Relaxed structures: Fd-3m La2Zr2O7(110) on Fm-3m GeTe(110)

1 cell of La2Zr2O7(110) on 3 of GeTe(110), with [1-10] along [1-1-2]; the film is strained by −4.5% and −4.5% in the plane and +4.0% along its normal. The learned potential PET-MAD placed the film on the substrate, for up to three pairs of terminations. DFT then relaxed up to 6 Å on each side of the interface, with the rest of the substrate held and the rest of the film rigid, and the same atoms of each slab alone.

The interface (33 Ge, 20 La, 70 O, 33 Te and 20 Zr atoms), relaxed in r2SCAN+rVV10:
176
Lattice="4.2036 5.9447 0 -8.4071 5.9447 0 0 0 57.6" pbc="T T F"
Te 0.003 2.885 7.027
Te -4.201 8.83 7.027
Te 0.002 8.83 7.027
Ge 0.003 0.172 7.321
Ge -4.2 6.117 7.321
Ge 0.003 6.117 7.321
Ge -2.098 3.04 8.915
Ge 2.106 3.04 8.915
Ge -2.098 8.985 8.915
Te -6.303 5.878 9.157
Te -2.099 5.878 9.157
Te 2.104 5.878 9.157
Ge 0.002 0.193 11.44
Te 0 2.919 11.358
Ge -4.202 6.138 11.44
Ge 0.002 6.138 11.44
Te -4.204 8.864 11.358
Te 0 8.864 11.358
Ge -2.102 2.972 13.393
Ge 2.102 2.972 13.393
Te -6.305 5.945 13.393
Te -2.102 5.945 13.393
Te 2.102 5.945 13.393
Ge -2.102 8.917 13.393
Ge 0 0 15.495
Te -4.204 2.972 15.495
Te 0 2.972 15.495
Ge -4.204 5.945 15.495
Ge 0 5.945 15.495
Te -4.204 8.917 15.495
Ge -2.102 2.972 17.597
Ge 2.102 2.972 17.597
Te -6.305 5.945 17.597
Te -2.102 5.945 17.597
Te 2.102 5.945 17.597
Ge -2.102 8.917 17.597
Ge 0 0 19.699
Te -4.204 2.972 19.699
Te 0 2.972 19.699
Ge -4.204 5.945 19.699
Ge 0 5.945 19.699
Te -4.204 8.917 19.699
Ge -2.102 2.972 21.801
Ge 2.102 2.972 21.801
Te -6.305 5.945 21.801
Te -2.102 5.945 21.801
Te 2.102 5.945 21.801
Ge -2.102 8.917 21.801
Te 0.009 2.966 23.807
Ge -4.183 5.702 23.754
Ge 0.047 5.711 23.755
Te -0.014 8.912 23.832
Te -4.199 8.889 23.861
Ge -4.032 11.662 23.872
Te 2.129 5.926 25.92
Ge -2.086 2.877 26.076
Te -6.374 5.896 26.087
Ge -6.221 8.707 26.149
Te -2.075 5.93 26.227
Ge -2.19 8.788 26.19
Ge 0.145 5.729 27.74
Te 0.037 8.881 27.935
Ge -4.255 11.587 27.861
Te 0.012 2.985 27.985
Te -4.229 8.899 28.126
Ge -3.526 5.436 28.82
O -2.416 4.777 30.145
La -2.221 1.856 30.519
O -0.407 7.19 30.585
Zr -0.385 5.187 30.735
O 1.623 5.445 30.996
O -0.33 3.174 31.329
O -0.229 0.52 31.947
O -5.85 8.921 32.401
O -3.131 2.682 32.478
La -1.349 8.069 32.512
Zr 0.775 2.108 32.638
O -5.823 4.508 32.633
Zr 2.846 4.941 32.589
La -3.516 5.059 32.6
O -1.017 5.516 32.626
O -3.427 7.262 32.621
O 1.655 5.626 34.057
O -0.189 2.973 34.204
O -6.77 7.098 34.292
O -4.401 10.451 34.254
Zr -6.598 5.039 34.471
La -4.455 7.986 34.53
La -2.517 2.152 34.641
Zr -0.309 5.038 34.552
O -2.24 4.567 34.91
O -4.654 5.514 34.918
O -0.484 7.02 34.923
O -2.198 9.011 34.951
O -1.404 1.37 36.545
La 0.75 2.071 36.544
O -3.772 3.044 36.543
O 0.352 4.59 36.544
Zr -3.455 5.047 36.543
La 2.851 5.046 36.544
O -7.257 5.498 36.545
O -3.139 7.051 36.547
Zr -1.352 8.017 36.543
O -5.504 8.724 36.545
O -2.259 4.561 38.197
O -4.646 5.532 38.201
O -0.491 7.054 38.198
O -2.212 8.984 38.195
La -2.404 2.074 38.525
Zr -6.604 5.045 38.526
Zr -0.302 5.046 38.524
La -4.504 8.019 38.526
O -0.111 3.038 38.854
O 1.658 5.53 38.852
O -6.795 7.055 38.854
O -4.359 10.511 38.856
O -1.037 1.106 40.51
Zr 0.75 2.072 40.506
O -3.402 2.779 40.508
O -5.953 4.59 40.507
La -3.454 5.046 40.507
Zr 2.85 5.047 40.506
O -0.952 5.498 40.508
O -3.506 7.315 40.508
La -1.351 8.016 40.507
O -5.874 8.989 40.506
O -0.11 3.039 42.158
O 1.659 5.532 42.164
O -6.796 7.054 42.161
O -4.361 10.506 42.16
La -2.403 2.074 42.489
Zr -6.607 5.046 42.487
Zr -0.299 5.045 42.489
La -4.506 8.019 42.488
O -2.258 4.566 42.819
O -4.647 5.53 42.815
O -0.49 7.055 42.817
O -2.213 8.983 42.817
O -1.404 1.37 44.471
La 0.75 2.071 44.471
O -3.772 3.044 44.469
O 0.352 4.59 44.47
Zr -3.455 5.047 44.469
La 2.851 5.046 44.47
O -7.257 5.498 44.471
O -3.139 7.051 44.473
Zr -1.352 8.017 44.469
O -5.504 8.724 44.471
O -2.233 4.56 46.085
O -4.664 5.503 46.076
O -0.485 7.03 46.079
O -2.186 9.008 46.074
La -2.533 2.162 46.345
Zr -0.312 5.055 46.423
Zr -6.597 5.037 46.549
La -4.448 7.98 46.498
O -6.77 7.099 46.737
O -4.393 10.463 46.741
O -0.192 3.012 46.882
O 1.653 5.621 46.886
Zr 0.801 2.14 48.395
O -5.828 4.497 48.406
Zr 2.806 4.978 48.399
O -1.002 5.548 48.361
O -3.409 7.243 48.397
O -3.154 2.599 48.498
La -3.523 5.036 48.522
La -1.371 8.092 48.542
O -5.798 8.934 48.574
O -0.257 0.558 49.02
O -0.075 3.122 49.953
O 1.591 5.48 49.957
Zr -0.476 5.174 50.211
La -2.243 1.97 50.423
O -2.354 4.438 50.585
O -0.416 7.186 50.596

The strained slab of Fd-3m La2Zr2O7(110) alone (20 La, 70 O and 20 Zr atoms), relaxed in r2SCAN+rVV10:
110
Lattice="4.2036 5.9447 0 -8.4071 5.9447 0 0 0 33.6" pbc="T T F"
O -2.343 4.436 6.713
O -0.402 7.183 6.703
La -2.239 1.97 6.882
Zr -0.469 5.173 7.079
O -0.069 3.115 7.337
O 1.604 5.484 7.336
O -0.254 0.563 8.272
O -5.798 8.942 8.718
O -3.162 2.614 8.809
La -3.507 5.042 8.78
La -1.364 8.089 8.751
Zr 0.811 2.136 8.9
O -5.821 4.502 8.9
Zr 2.819 4.98 8.897
O -0.988 5.546 8.933
O -3.408 7.251 8.893
O -0.191 3.012 10.41
O 1.663 5.631 10.409
O -6.762 7.107 10.564
O -4.389 10.463 10.561
Zr -6.592 5.043 10.76
La -4.443 7.986 10.809
Zr -0.302 5.056 10.881
La -2.521 2.163 10.96
O -2.227 4.566 11.213
O -4.655 5.513 11.222
O -0.48 7.031 11.22
O -2.184 9.007 11.224
O -1.397 1.375 12.838
La 0.757 2.076 12.838
O -3.765 3.049 12.836
O 0.359 4.595 12.837
Zr -3.448 5.052 12.837
La 2.858 5.051 12.837
O -7.25 5.503 12.838
O -3.131 7.056 12.841
Zr -1.345 8.022 12.836
O -5.497 8.729 12.838
O -2.252 4.566 14.49
O -4.639 5.537 14.495
O -0.484 7.059 14.491
O -2.205 8.989 14.489
La -2.397 2.079 14.819
Zr -6.597 5.05 14.819
Zr -0.295 5.051 14.817
La -4.497 8.024 14.82
O -0.104 3.043 15.148
O 1.665 5.535 15.146
O -6.788 7.06 15.148
O -4.353 10.516 15.15
O -1.03 1.111 16.804
Zr 0.757 2.077 16.799
O -3.395 2.784 16.801
O -5.946 4.595 16.8
La -3.447 5.051 16.8
Zr 2.857 5.052 16.8
O -0.945 5.503 16.801
O -3.499 7.32 16.802
La -1.344 8.021 16.801
O -5.867 8.994 16.8
O -0.103 3.044 18.452
O 1.667 5.537 18.458
O -6.789 7.059 18.454
O -4.354 10.511 18.453
La -2.396 2.079 18.783
Zr -6.6 5.051 18.78
Zr -0.292 5.05 18.782
La -4.499 8.024 18.782
O -2.251 4.571 19.113
O -4.64 5.535 19.109
O -0.483 7.06 19.111
O -2.205 8.988 19.111
O -1.397 1.375 20.765
La 0.757 2.076 20.764
O -3.765 3.049 20.763
O 0.359 4.595 20.763
Zr -3.448 5.052 20.763
La 2.858 5.051 20.763
O -7.25 5.503 20.764
O -3.131 7.056 20.767
Zr -1.345 8.022 20.762
O -5.497 8.729 20.764
O -2.226 4.565 22.379
O -4.657 5.508 22.37
O -0.478 7.035 22.373
O -2.179 9.013 22.367
La -2.526 2.167 22.639
Zr -0.305 5.06 22.717
Zr -6.59 5.043 22.843
La -4.441 7.985 22.791
O -6.763 7.104 23.031
O -4.386 10.468 23.035
O -0.185 3.017 23.176
O 1.66 5.626 23.179
Zr 0.808 2.145 24.688
O -5.821 4.502 24.699
Zr 2.813 4.983 24.693
O -0.995 5.553 24.654
O -3.402 7.248 24.691
O -3.147 2.604 24.791
La -3.516 5.041 24.815
La -1.364 8.097 24.835
O -5.792 8.939 24.868
O -0.25 0.563 25.313
O -0.068 3.127 26.247
O 1.598 5.485 26.251
Zr -0.469 5.179 26.505
La -2.236 1.975 26.717
O -2.347 4.443 26.878
O -0.409 7.191 26.89
